Relaxed point defects in BaSr3Ti4O12 (I4mm)

Each is one defect in a periodic cell, named by the atoms that it adds and removes. Nearby atoms may have rearranged, and its site needn't be the most stable one. Unless it was free, the lattice is the bulk crystal's, which may come from another functional.

Ba in place of one O atom (Ba5O47Sr12Ti16, charge +4), loosely relaxed in r2SCAN:
80
Lattice="-7.8444 7.8444 0 7.8444 7.8444 0 0 7.8444 -7.9272" pbc="T T T"
O -5.904 13.748 -7.876
O -2.009 13.742 -7.893
O 1.937 13.743 -7.864
O 5.838 13.723 -7.877
Ba -0.005 15.661 -7.902
O -2.163 17.646 -7.894
Sr -0.03 19.683 -7.905
Ba -0.002 23.511 -7.912
Sr -3.848 11.843 -7.832
Sr 4.036 15.625 -7.796
O 5.687 17.647 -7.825
O 2.301 17.555 -7.698
Ti 2.135 9.785 -6.353
O 0.026 9.895 -6.191
Ti -1.887 9.824 -5.97
O 5.815 11.748 -5.971
Ti -5.878 13.691 -5.973
Ti 1.963 13.728 -5.964
Ti 5.853 13.674 -5.972
O -3.965 13.831 -5.957
Ti -2.006 13.808 -5.994
Ti -1.905 17.662 -6.016
O -0.018 17.708 -6.02
O 1.939 11.666 -5.915
O -5.848 11.769 -5.95
O -2 11.813 -5.903
O -0.046 13.749 -5.896
O 3.887 13.742 -5.937
O -1.986 15.717 -5.913
O -0.04 21.464 -5.891
O -1.95 7.815 -5.821
O 1.945 15.676 -5.781
Ti 2.062 17.622 -5.778
O 1.836 7.955 -5.714
O 3.859 9.732 -5.731
O -3.901 9.736 -5.633
Sr -0.321 12.343 -3.951
Sr -3.849 15.635 -3.958
Sr -0.016 15.747 -3.971
Sr -0.014 19.55 -3.981
O 1.919 5.845 -3.905
Sr -0.216 7.274 -3.947
Ba 1.044 9.835 -3.911
O -1.527 9.854 -3.903
Ba -3.896 11.82 -3.941
Ba 3.965 11.777 -3.938
O 1.895 13.637 -3.909
O 5.822 13.611 -3.91
O -2.051 13.884 -3.903
Sr 3.975 15.609 -3.946
O -1.836 17.652 -3.886
O 1.75 17.707 -3.927
O -3.9 9.739 -2.206
O 1.844 7.964 -2.133
O 3.881 9.729 -2.083
Ti -5.796 9.799 -2.086
O 1.947 15.673 -2.065
O -0.036 5.787 -1.958
Ti 1.96 5.85 -2.002
O -1.954 7.822 -2.017
Ti -1.869 9.82 -2.006
Ti 5.966 9.811 -1.996
O -0.04 13.719 -1.95
Ti 1.954 13.751 -2.009
O 2 3.925 -1.896
Ti -1.992 5.818 -1.945
O -3.96 5.889 -1.905
O 3.874 5.987 -1.876
O 5.864 7.871 -1.887
O 1.95 11.651 -1.922
O -2.007 11.806 -1.936
Ti -2.008 13.809 -1.925
O 0.005 2.021 -1.817
O -2.025 3.902 -1.834
O 0.008 9.894 -1.649
Ti 2.157 9.79 -1.496
Sr -3.82 7.788 -0.12
O -5.546 9.715 -0.149
Sr -3.854 11.836 -0.076
Sr -0.029 3.983 -0.004

Sr in place of one O atom (Ba4O47Sr13Ti16, charge +4), loosely relaxed in r2SCAN:
80
Lattice="-7.8444 7.8444 0 7.8444 7.8444 0 0 7.8444 -7.9272" pbc="T T T"
Ba 0.009 7.82 -7.894
Sr -0.028 11.809 -7.918
O -2.005 13.747 -7.885
O 1.937 13.693 -7.858
O 5.841 13.727 -7.876
Ba 0.007 15.669 -7.919
O -2.141 17.64 -7.889
Sr -0.034 19.656 -7.917
O 1.938 21.537 -7.877
Sr -3.818 11.817 -7.827
Sr 4.04 15.657 -7.802
O 2.206 17.629 -7.755
O 5.729 17.642 -7.831
Ti 2.129 9.808 -6.282
O 0.001 9.887 -6.144
Ti -1.879 9.822 -5.966
Ti -5.873 13.639 -5.961
Ti 5.86 13.675 -5.973
Ti -1.992 13.804 -5.983
Ti 1.974 13.755 -5.952
Ti -1.908 17.657 -6.006
O -0.002 17.695 -5.989
O -1.986 19.593 -5.973
O -5.845 11.766 -5.924
O -1.997 11.815 -5.911
O 3.888 13.707 -5.946
O -3.97 13.848 -5.949
O -0.033 13.756 -5.893
O -1.968 15.715 -5.905
O 1.969 15.676 -5.854
O -0.022 21.474 -5.895
O -1.966 7.806 -5.822
O 3.895 9.755 -5.771
Ti 2.05 17.618 -5.807
O -3.914 9.74 -5.698
O 1.864 11.625 -5.702
O 1.817 8.042 -5.593
Sr -3.882 15.642 -3.96
Sr -0.025 15.754 -3.971
Sr -0.015 19.529 -3.975
O 1.923 5.819 -3.907
Sr -0.181 7.256 -3.949
Sr -3.852 7.787 -3.947
O -1.576 9.843 -3.909
Sr 0.843 9.815 -3.918
Ba -3.866 11.797 -3.943
Ba 3.962 11.768 -3.944
Sr -0.222 12.339 -3.949
O 5.826 13.608 -3.904
O 1.923 13.763 -3.91
O -2.032 13.868 -3.9
O -1.848 17.653 -3.884
O 1.797 17.661 -3.928
O 1.83 8.069 -2.29
O -3.91 9.747 -2.15
O 1.856 11.584 -2.184
Ti -5.802 9.786 -2.062
Ti 1.965 5.799 -2.007
O -1.981 7.811 -2.009
Ti -1.874 9.815 -1.991
O 3.924 9.767 -2.015
Ti 5.965 9.806 -1.988
Ti 1.964 13.774 -2.012
O 1.981 15.671 -1.987
O 2.006 3.925 -1.914
O -3.965 5.834 -1.883
Ti -1.985 5.818 -1.946
O -0.015 5.806 -1.944
O 3.866 6.014 -1.879
O 5.884 7.869 -1.891
O -2.01 11.81 -1.92
O -0.025 13.726 -1.941
Ti -1.995 13.807 -1.938
O 0.029 2.007 -1.839
O -1.974 3.906 -1.831
O -0.025 9.879 -1.693
Ti 2.153 9.809 -1.583
Sr -3.82 7.8 -0.101
O -5.611 9.78 -0.099
Sr -3.833 11.828 -0.072

Sr in place of one Ti atom (Ba4O48Sr13Ti15, charge -2), loosely relaxed in r2SCAN:
80
Lattice="-7.8444 7.8444 0 7.8444 7.8444 0 0 7.8444 -7.9272" pbc="T T T"
Ba 0.018 7.858 -7.924
O 1.828 9.964 -7.912
O -1.944 13.68 -7.873
O 5.867 13.696 -7.86
Sr -3.914 15.692 -7.918
Ba 0.025 15.695 -7.924
O -1.814 17.712 -7.874
Sr -3.904 19.602 -7.909
O 1.941 21.394 -7.866
O -1.77 9.839 -7.824
Sr -3.872 11.818 -7.799
O 1.912 13.466 -7.82
Sr 4.033 15.656 -7.842
O 1.685 17.948 -7.635
O -5.863 15.645 -6.121
O -3.899 17.676 -6.144
O 3.913 17.655 -6.068
Ti -1.931 9.807 -5.951
Ti -5.863 13.716 -5.969
Ti -1.925 13.732 -5.965
Ti 1.981 13.702 -5.964
O 1.993 15.684 -6.03
Ti -1.932 17.655 -5.972
O -0.02 5.877 -5.869
O -1.995 7.833 -5.89
Ti 1.995 9.801 -5.948
O -1.944 11.776 -5.891
O 5.908 11.77 -5.87
O -3.918 13.735 -5.934
O 3.915 13.716 -5.937
Ti 5.896 13.711 -5.936
O -2.009 15.683 -5.92
Ti 1.977 17.651 -5.892
O -0.015 13.74 -5.846
O -0.014 9.795 -5.73
O -5.931 11.809 -5.679
O 1.899 11.759 -5.728
O -0.049 17.617 -5.662
O 2.201 9.478 -4.177
Sr -0.004 7.803 -4.051
Sr -0.076 11.786 -3.995
Sr -3.853 15.601 -4.029
Sr 0.033 15.691 -3.962
Sr 3.927 15.675 -3.96
O -1.996 5.934 -3.923
O 1.976 6.082 -3.909
O -5.776 9.651 -3.887
O 5.728 9.743 -3.913
O -2.177 9.761 -3.948
Sr -7.835 11.748 -3.948
Ba 3.92 11.748 -3.932
Ba -3.936 11.757 -3.937
O -1.973 13.764 -3.926
O 1.991 13.95 -3.932
O -0.238 9.506 -2.237
O 1.76 3.903 -2.056
O 1.553 12.014 -2.15
O 0.01 17.505 -2.083
O -1.693 3.975 -1.986
Ti -1.919 5.866 -1.997
Ti 2.005 5.869 -2.005
O -0.012 6.073 -2.009
Ti -1.987 9.763 -2.016
Sr 1.995 9.802 -1.957
Ti 5.905 9.772 -2.008
O -1.784 11.774 -1.958
Ti -1.937 13.719 -2.001
Ti 1.996 13.755 -2.014
O -0.072 13.981 -1.982
O -2.254 7.817 -1.89
O 5.647 7.849 -1.915
Ti -5.879 9.807 -1.95
O -3.903 13.494 -1.902
O 3.903 13.544 -1.879
O -5.732 7.87 -1.797
O -3.965 9.962 -1.779
O 2.253 7.594 -1.582
O 4.181 10.146 -1.627
Sr 0.012 3.912 -0.019
Sr -0.034 11.857 0

Ti in place of one O atom (Ba4O47Sr12Ti17, charge +4), loosely relaxed in r2SCAN:
80
Lattice="-7.8444 7.8444 0 7.8444 7.8444 0 0 7.8444 -7.9272" pbc="T T T"
Ba 0.012 7.844 -7.869
O -5.804 13.73 -7.912
O 5.785 13.713 -7.895
O -5.805 17.641 -7.912
O 5.785 17.659 -7.895
O -2.132 13.763 -7.841
Sr -3.892 15.69 -7.847
O -2.13 17.61 -7.842
Ti 1.836 10 -6.064
Ti -6.01 13.531 -6.064
O -0.075 10.012 -6.045
O -5.712 11.732 -5.991
O 5.656 11.713 -5.979
O -2.189 11.811 -5.981
O 2.129 11.797 -5.995
O 0.02 13.524 -6.027
O 0.021 17.85 -6.023
O -0.074 21.359 -6.046
O -1.9 7.838 -5.869
Ti -1.974 9.848 -5.926
Ti -1.776 13.709 -5.937
Ti 5.869 13.703 -5.925
Ti 2.042 13.785 -5.909
O 3.894 13.874 -5.902
O 1.823 15.687 -5.879
O 3.895 17.495 -5.903
Ti 2.045 17.593 -5.919
Ti -1.777 17.676 -5.936
O -1.776 15.685 -5.844
O 3.488 9.159 -5.597
O -4.357 14.371 -5.597
Ti 2.367 7.841 -4.453
O 1.63 6.067 -4.033
O 1.629 9.613 -4.032
O 1.885 13.721 -3.972
O 1.888 17.65 -3.969
Sr -0.003 3.961 -3.881
Sr -3.908 7.85 -3.921
O -1.952 9.847 -3.935
Sr 0.001 11.731 -3.878
Ba 3.93 11.693 -3.937
Ba -3.914 11.84 -3.937
O -1.795 13.665 -3.933
O 5.895 13.683 -3.933
Sr 0.155 15.695 -3.879
O -1.796 17.708 -3.933
Sr -0.376 7.847 -3.814
Sr -3.083 15.688 -3.753
O 1.953 7.84 -2.266
O 1.931 3.981 -2.007
O 3.929 5.969 -2.04
O -2.094 7.841 -1.99
O 3.93 9.713 -2.039
Ti -5.832 9.822 -2.004
O -3.962 9.848 -1.989
O 1.931 11.693 -2.009
Ti 2.013 13.735 -2
O 3.883 13.676 -1.988
O 1.969 15.68 -2.024
O 0.03 2.046 -1.88
O -1.968 3.923 -1.869
Ti -1.973 5.881 -1.934
O -0.08 5.891 -1.885
Ti 2.017 5.916 -1.934
Ti -1.973 9.811 -1.932
O -0.081 9.79 -1.886
Ti 2.015 9.783 -1.938
Ti 5.992 9.865 -1.882
O -1.971 11.76 -1.869
O 0.031 13.63 -1.878
Ti -1.849 13.669 -1.882
O -1.772 15.684 -1.874
Sr 0.007 3.989 -0.073
Sr 0.006 11.702 -0.072
Sr 3.958 11.725 -0.061
Sr -3.884 11.813 -0.055
O 2.038 5.963 -0.037
Ba -0.003 7.843 -0.005
Sr 4.016 7.844 -0.008
O 2.037 9.722 -0.034

Ti in place of one O atom (Ba4O47Sr12Ti17, charge +6), loosely relaxed in r2SCAN:
80
Lattice="-7.8444 7.8444 0 7.8444 7.8444 0 0 7.8444 -7.9272" pbc="T T T"
O 1.896 10.032 -7.85
O -1.951 13.721 -7.914
O 1.977 13.689 -7.911
O 5.783 13.719 -7.907
O -5.79 13.772 -7.895
Ba 7.811 15.639 -7.897
O 2.043 17.501 -7.893
Sr -0.068 19.698 -7.906
O -1.923 9.812 -7.848
Sr -3.812 11.828 -7.828
Sr 4.012 15.713 -7.832
Ti 2.067 9.611 -6.096
Ti -1.961 9.83 -5.957
O 3.905 9.878 -5.956
O 3.839 13.485 -5.98
Ti -5.875 13.646 -5.974
O -3.861 13.66 -5.97
Ti 5.745 13.677 -5.984
Ti -1.995 13.806 -5.968
O -1.989 15.707 -5.986
O -1.889 19.552 -5.975
O 1.997 19.56 -6.029
O 0.039 21.467 -6.001
O -1.789 11.732 -5.905
O 0.071 13.723 -5.935
Ti 1.962 13.947 -5.909
O -5.695 15.652 -5.926
O 2.108 15.713 -5.901
O 0.053 17.609 -5.893
Ti -1.926 17.676 -5.927
O -3.844 9.805 -5.85
O 5.74 15.562 -5.848
Ti 1.958 17.705 -5.841
O 0.039 9.37 -5.715
O 1.643 10.799 -4.561
Sr -0.154 7.161 -4.096
Ba -3.87 11.778 -3.982
O -5.88 13.672 -3.968
Sr -3.912 15.644 -3.968
Sr -0.058 19.529 -3.972
Sr -3.877 7.84 -3.896
O -5.887 9.801 -3.931
O -1.605 9.832 -3.897
Ba 3.958 11.777 -3.912
Sr -0.18 12.376 -3.879
O 5.846 13.59 -3.947
O 1.956 13.778 -3.935
O -2.001 13.907 -3.937
Sr -0.058 15.758 -3.914
O -1.919 17.626 -3.946
Ti 0.364 9.707 -3.809
O 1.573 8.553 -2.947
O 0.097 10.358 -2.064
O 0.04 2.049 -1.99
Ti 1.947 5.671 -1.971
O 0.06 5.815 -1.994
Ti -2.016 5.86 -1.96
O -3.863 6.048 -1.954
O 3.843 6.181 -1.953
O -1.802 7.899 -2.045
O -3.866 9.747 -1.969
O 3.926 9.667 -1.974
Ti -5.926 9.758 -2
Ti 5.903 9.784 -1.981
O -2.096 11.889 -1.956
O -1.987 3.914 -1.876
O -5.861 7.906 -1.909
O 5.962 7.9 -1.928
Ti -2.022 9.821 -1.9
O -5.753 11.745 -1.948
O 0.053 13.73 -1.901
Ti -2.1 13.794 -1.935
Ti 1.952 13.779 -1.918
O 2.207 11.841 -1.782
Ti 2.119 10.018 -1.714
Sr -0.092 3.981 -0.039
Sr -3.845 7.779 -0.018
Ba 0.002 7.842 -0.041
O -1.9 9.85 -0.021
Sr -3.875 11.757 -0.028

Ti in place of one O atom (Ba4O47Sr12Ti17, charge +5, atomic moments summing to 0.8 μB), loosely relaxed in r2SCAN:
80
Lattice="-7.8444 7.8444 0 7.8444 7.8444 0 0 7.8444 -7.9272" pbc="T T T"
Ba 0.007 7.842 -7.873
O -5.787 13.734 -7.914
O -2.133 13.746 -7.87
Ba 0.004 15.687 -7.911
O -5.789 17.645 -7.913
O -2.131 17.627 -7.87
Sr -3.889 15.687 -7.804
O -0.052 9.992 -6.084
Ti 1.828 10.062 -6.053
Ti -6.016 13.47 -6.054
O -0.052 21.38 -6.088
O -5.674 11.715 -6.02
O 5.675 11.713 -6.007
O -2.168 11.812 -6.007
O 2.167 11.816 -6.018
O 0.054 13.52 -6.048
O 0.054 17.857 -6.046
O -1.88 7.84 -5.886
Ti -1.977 9.827 -5.863
Ti -1.733 13.689 -5.898
Ti 5.87 13.715 -5.863
Ti 2.051 13.803 -5.868
O 3.912 13.888 -5.93
O -1.798 15.685 -5.905
O 1.824 15.687 -5.876
O 3.912 17.483 -5.931
Ti 2.05 17.573 -5.866
Ti -1.735 17.692 -5.897
O 3.397 9.116 -5.579
O -4.446 14.415 -5.578
Ti 2.301 7.843 -4.378
O 1.542 6.079 -4.066
O 1.546 9.611 -4.064
O -1.941 9.846 -3.976
O -1.782 13.675 -3.99
O 1.91 13.726 -3.985
O 5.905 13.683 -3.975
O -1.781 17.699 -3.989
O 1.91 17.651 -3.985
Sr -3.922 7.844 -3.875
Ba 3.952 11.702 -3.924
Ba -3.894 11.828 -3.922
Sr -0.032 3.963 -3.824
Sr -0.034 11.724 -3.823
Sr -3.065 15.689 -3.791
Sr 0.15 15.688 -3.834
Sr -0.45 7.845 -3.735
O 2.03 7.845 -2.364
O 3.951 9.728 -2.07
O -3.892 13.806 -2.07
O 1.935 3.995 -2.011
O -2.118 7.843 -1.979
Ti -5.848 9.802 -1.963
O -3.953 9.868 -2.005
O 1.936 11.698 -2.01
Ti 1.995 13.72 -1.965
O 3.891 13.667 -2.005
O 1.994 15.691 -2.02
O 0.047 2.036 -1.909
O -1.937 3.925 -1.91
O -0.067 5.923 -1.884
Ti 1.984 5.886 -1.905
O -0.067 9.765 -1.885
Ti 1.986 9.799 -1.907
O -1.937 11.761 -1.908
O 0.047 13.652 -1.908
O -1.755 15.687 -1.903
Ti -2.006 5.873 -1.843
Ti -2.007 9.813 -1.843
Ti 5.951 9.846 -1.844
Ti -1.896 13.683 -1.843
Sr -0.027 3.969 -0.072
O 2.056 5.991 -0.062
O 2.054 9.696 -0.064
Sr -0.029 11.719 -0.072
Sr 3.964 11.692 -0.052
O 5.801 5.871 0
Sr 4.006 7.843 -0.001
O 5.802 9.814 0
Sr -3.881 11.836 -0.049

Ti in place of one Ba atom (Ba3O48Sr12Ti17, charge +2), loosely relaxed in r2SCAN:
80
Lattice="-7.8444 7.8444 0 7.8444 7.8444 0 0 7.8444 -7.9272" pbc="T T T"
O -2.011 9.837 -7.859
Sr -3.85 11.736 -7.872
Sr -0.039 11.743 -7.856
Sr 3.991 11.806 -7.875
O -1.968 13.661 -7.872
O 5.822 13.686 -7.86
O 1.983 13.788 -7.889
O -6.082 14.199 -7.874
Sr -3.809 15.692 -7.892
Ba 0.009 15.687 -7.898
Sr 3.962 15.696 -7.877
O -6.093 17.17 -7.872
O 1.976 17.583 -7.892
O -1.957 17.704 -7.875
Sr -0.037 19.66 -7.856
O 1.954 11.707 -6.086
O 1.953 19.653 -6.081
Ti -1.893 9.755 -6.004
Ti -1.92 13.712 -5.978
Ti 2 13.733 -6.004
O -3.974 13.783 -5.963
Ti 5.948 13.784 -6.004
O -3.971 17.589 -5.973
Ti -1.916 17.667 -5.976
Ti 2.004 17.684 -6.011
O -2.017 7.842 -5.852
Ti 1.958 9.759 -5.891
O -1.98 11.765 -5.887
O 5.866 11.761 -5.891
O -0.015 13.671 -5.897
Ti -5.889 13.81 -5.884
O 3.884 13.757 -5.891
O -1.966 15.685 -5.909
O 3.886 17.61 -5.9
O -0.011 17.697 -5.891
O -0.034 5.836 -5.825
O -0.034 9.842 -5.809
O 1.931 15.68 -5.804
O 1.929 7.842 -5.588
Sr 0.009 15.69 -4.063
Sr -0.028 7.85 -3.967
Sr -3.874 7.854 -4.002
Sr -0.032 11.735 -4.009
Ba 3.989 11.748 -3.987
Ba -3.856 11.783 -3.991
Sr 7.81 11.811 -4.003
Sr -3.862 15.696 -3.991
O -1.988 5.924 -3.878
O -1.999 9.751 -3.875
O -5.96 9.911 -3.89
O 1.94 9.929 -3.897
O -5.916 13.599 -3.894
O 1.878 13.614 -3.888
O -1.914 13.791 -3.875
O -1.918 17.575 -3.879
Ti -5.793 9.938 -2.065
Ti 2.048 13.591 -2.062
Ti -1.89 5.892 -2.003
Ti 1.997 5.916 -1.983
O -0.007 5.967 -1.967
O -5.767 7.84 -2.022
O 2.069 7.843 -2.037
O -0.003 9.706 -1.98
Ti -1.881 9.838 -2.004
Ti 2.002 9.776 -1.986
Ti 5.892 9.758 -1.969
Ti -1.962 13.804 -1.969
O -1.771 3.85 -1.942
O -2.094 7.828 -1.899
O 5.56 7.834 -1.912
O 3.889 9.944 -1.903
O -1.776 11.803 -1.941
O -3.96 13.578 -1.909
O 1.749 3.876 -1.768
O -3.967 9.929 -1.834
O 1.747 11.806 -1.767
O 3.877 13.59 -1.843
O -0.008 14.191 -1.794
O -0.007 17.168 -1.802
Ti -7.071 7.84 -0.717

Ti in place of one Ba atom (Ba3O48Sr12Ti17, charge +1, atomic moments summing to 0.9 μB), loosely relaxed in r2SCAN:
80
Lattice="-7.8444 7.8444 0 7.8444 7.8444 0 0 7.8444 -7.9272" pbc="T T T"
O -2.02 9.845 -7.858
Sr -3.866 11.741 -7.896
Sr -0.026 11.731 -7.873
Sr 3.975 11.799 -7.896
O -1.975 13.658 -7.871
O 5.826 13.679 -7.86
O 1.977 13.779 -7.882
O -6.03 14.133 -7.854
Sr -3.817 15.693 -7.91
Ba 0.006 15.688 -7.901
Sr 3.947 15.695 -7.892
O -6.032 17.232 -7.852
O 1.979 17.591 -7.884
O -1.973 17.709 -7.872
Sr -0.027 19.663 -7.873
O 1.965 11.71 -6.073
O 1.966 19.647 -6.071
Ti -1.892 9.757 -6.003
Ti -1.92 13.71 -5.973
Ti 2 13.731 -5.987
O -3.959 13.788 -5.952
Ti 5.952 13.778 -6.003
O -3.957 17.58 -5.952
Ti -1.921 17.669 -5.973
Ti 2 17.68 -5.99
O -2.001 7.84 -5.868
Ti 1.965 9.756 -5.923
O -1.99 11.763 -5.88
O 5.856 11.762 -5.881
O -0.011 13.662 -5.891
Ti -5.88 13.804 -5.921
O 3.888 13.767 -5.896
O -1.954 15.683 -5.916
O 3.886 17.599 -5.894
O -0.011 17.703 -5.891
O -0.028 5.831 -5.835
O -0.03 9.848 -5.831
O 1.921 15.68 -5.805
O 1.921 7.838 -5.608
Sr 0.008 15.692 -4.057
Sr -0.016 7.85 -3.961
Sr -3.865 7.851 -4.006
Sr -0.01 11.74 -3.999
Ba -3.887 11.777 -3.97
Ba 3.958 11.754 -3.97
Sr 7.835 11.803 -3.995
Sr -3.871 15.696 -3.988
O -1.983 5.931 -3.878
O -1.985 9.748 -3.876
O -5.959 9.895 -3.891
O 1.925 9.915 -3.89
O -5.92 13.611 -3.888
O 1.886 13.631 -3.892
O -1.926 13.79 -3.883
O -1.926 17.579 -3.885
O -5.735 7.84 -2.057
Ti -1.906 5.893 -2.001
Ti 1.988 5.898 -1.984
O -0.007 5.959 -1.963
O 2.069 7.84 -2.028
O -0.004 9.719 -1.964
Ti -1.901 9.836 -2.001
Ti 1.99 9.792 -1.985
Ti 5.893 9.764 -1.974
Ti -5.816 9.872 -2.033
O -1.785 11.803 -1.95
Ti 2.027 13.658 -2.033
Ti -1.957 13.801 -1.972
O -1.781 3.864 -1.95
O -2.088 7.835 -1.892
O 5.579 7.838 -1.904
O -3.955 9.921 -1.856
O 3.892 9.937 -1.904
O -3.955 13.587 -1.902
O 3.89 13.602 -1.856
O 1.765 3.862 -1.77
O 1.765 11.818 -1.772
O -0.024 14.14 -1.816
O -0.026 17.223 -1.817
Ti -7.144 7.844 -0.68

Ti in place of one Sr atom (Ba4O48Sr11Ti17, charge +2), relaxed in r2SCAN:
80
Lattice="-7.8444 7.8444 0 7.8444 7.8444 0 0 7.8444 -7.9272" pbc="T T T"
O 2.101 17.639 -7.851
O -5.755 17.692 -7.851
O -1.932 13.652 -7.827
O 1.905 13.663 -7.841
O 5.867 13.734 -7.835
O -5.892 13.758 -7.829
O -2.124 17.659 -7.838
O 5.733 17.711 -7.85
Ti -2.103 9.705 -6.031
O -0.007 9.707 -5.974
Ti 2.101 9.708 -6.034
O 3.862 13.59 -5.952
Ti -5.815 13.687 -5.966
Ti 5.909 13.675 -5.963
O -0.003 17.589 -5.956
Ti -1.924 17.66 -5.971
Ti 1.933 17.67 -5.967
O -3.907 13.606 -5.941
Ti -1.879 13.799 -5.928
Ti 1.963 13.795 -5.942
O -2.103 15.699 -5.902
O 2.087 15.697 -5.894
O -1.884 19.599 -5.892
O 1.862 19.599 -5.916
O -0.027 5.934 -5.837
O 2.051 7.865 -5.807
O -3.903 9.906 -5.774
O 3.886 9.899 -5.769
O -0.012 13.946 -5.809
O 5.755 15.707 -5.839
O -1.53 11.736 -5.72
O 1.508 11.735 -5.747
Ti 0.012 11.061 -4.739
Sr -7.823 11.769 -3.954
O -2.013 5.906 -3.908
O 1.971 5.874 -3.911
Sr 0.016 7.74 -3.935
O -1.521 9.946 -3.897
O 1.487 9.981 -3.883
Ba -3.853 11.793 -3.917
Ba 3.876 11.792 -3.914
O -2.021 13.836 -3.88
O 2.002 13.82 -3.884
Sr -3.87 15.65 -3.908
Sr 3.911 15.637 -3.909
Sr 0.025 15.67 -3.913
O -1.887 17.615 -3.918
O 1.857 17.634 -3.926
O 3.838 9.749 -2.081
Ti -5.811 9.789 -2.053
O -3.903 9.753 -2.069
O -0.023 5.813 -1.996
Ti -1.951 5.876 -2.021
Ti 1.989 5.87 -2.02
O -1.931 7.879 -1.979
O 1.89 7.872 -2.001
Ti 5.922 9.798 -2.045
Ti -1.843 9.854 -1.962
Ti -1.895 13.714 -2.019
Ti 1.949 13.708 -2.027
O -0.03 2.025 -1.88
O 1.979 3.918 -1.918
O 3.885 5.949 -1.876
O -3.925 5.958 -1.87
O -5.897 7.876 -1.921
O 5.851 7.871 -1.892
Ti 1.944 9.835 -1.948
O 5.82 11.766 -1.924
O -0.01 13.741 -1.921
O -2.035 11.799 -1.824
O 2.008 11.805 -1.804
O -0.019 9.906 -1.65
Sr 0.015 3.948 -0.117
Sr -3.857 7.806 -0.075
Sr 3.903 7.796 -0.068
Sr -3.887 11.818 -0.055
Sr 3.917 11.823 -0.055
Ba 0.004 7.822 -0.006
Sr 0.023 11.837 -0.011
Ba 0.008 15.677 -0.002

Ti in place of one Sr atom (Ba4O48Sr11Ti17, charge +1, atomic moments summing to 0.9 μB), loosely relaxed in r2SCAN:
80
Lattice="-7.8444 7.8444 0 7.8444 7.8444 0 0 7.8444 -7.9272" pbc="T T T"
Ba -7.837 15.682 -7.921
Ba 0.006 15.676 -7.915
O 2.099 17.644 -7.853
O -5.764 17.689 -7.861
O 5.746 17.705 -7.859
Sr 0.026 19.666 -7.92
O -1.931 13.669 -7.839
O 1.905 13.675 -7.849
O 5.881 13.731 -7.84
O -5.898 13.752 -7.835
O -2.122 17.659 -7.843
Ti -2.039 9.737 -6.014
O -0.011 9.695 -5.996
Ti 2.045 9.74 -6.021
O 3.872 13.605 -5.959
Ti -5.83 13.697 -5.962
Ti 5.898 13.693 -5.962
O -0.006 17.599 -5.953
Ti -1.931 17.656 -5.965
Ti 1.958 17.655 -5.966
O -3.905 13.615 -5.95
Ti -1.891 13.765 -5.935
Ti 1.952 13.755 -5.943
O -2.1 15.701 -5.897
O 2.079 15.698 -5.888
O -1.892 19.602 -5.889
O 1.877 19.602 -5.909
O -0.017 5.928 -5.835
O 2.05 7.86 -5.816
O -3.894 9.894 -5.786
O 3.871 9.899 -5.782
O -1.609 11.762 -5.773
O 1.573 11.76 -5.794
O -0.011 13.929 -5.807
O 5.764 15.697 -5.844
Ti -0.021 11.108 -4.657
Sr 0.02 7.74 -3.954
Sr -7.82 11.764 -3.965
O -2.012 5.906 -3.903
O 1.979 5.883 -3.907
O -1.584 9.917 -3.885
O 1.528 9.958 -3.874
Ba -3.863 11.791 -3.924
Ba 3.882 11.785 -3.926
O -2.022 13.828 -3.878
O 2.01 13.812 -3.886
Sr 3.917 15.647 -3.931
Sr -3.877 15.654 -3.931
Sr 0.028 15.672 -3.936
O -1.891 17.619 -3.914
O 1.864 17.638 -3.919
O -3.909 9.748 -2.061
O 3.851 9.745 -2.073
O -0.021 5.812 -1.998
Ti -1.949 5.875 -2.013
Ti 1.996 5.874 -2.009
O -1.929 7.876 -1.971
O 1.888 7.869 -1.996
Ti -5.817 9.788 -2.04
Ti -1.859 9.842 -1.959
Ti 1.946 9.83 -1.965
Ti 5.918 9.795 -2.031
Ti -1.898 13.708 -2.021
Ti 1.959 13.705 -2.026
O -0.026 2.029 -1.887
O 1.983 3.92 -1.914
O -3.922 5.962 -1.866
O 3.889 5.955 -1.866
O -5.906 7.873 -1.925
O 5.863 7.869 -1.898
O 5.816 11.768 -1.92
O -0.007 13.73 -1.931
O -2.039 11.798 -1.829
O 2.014 11.802 -1.813
O -0.017 9.913 -1.674
Sr 0.017 3.937 -0.102
Sr -3.925 3.967 -0.04
Sr -3.873 7.814 -0.046
Sr 3.917 7.815 -0.037
Sr -3.888 11.808 -0.039
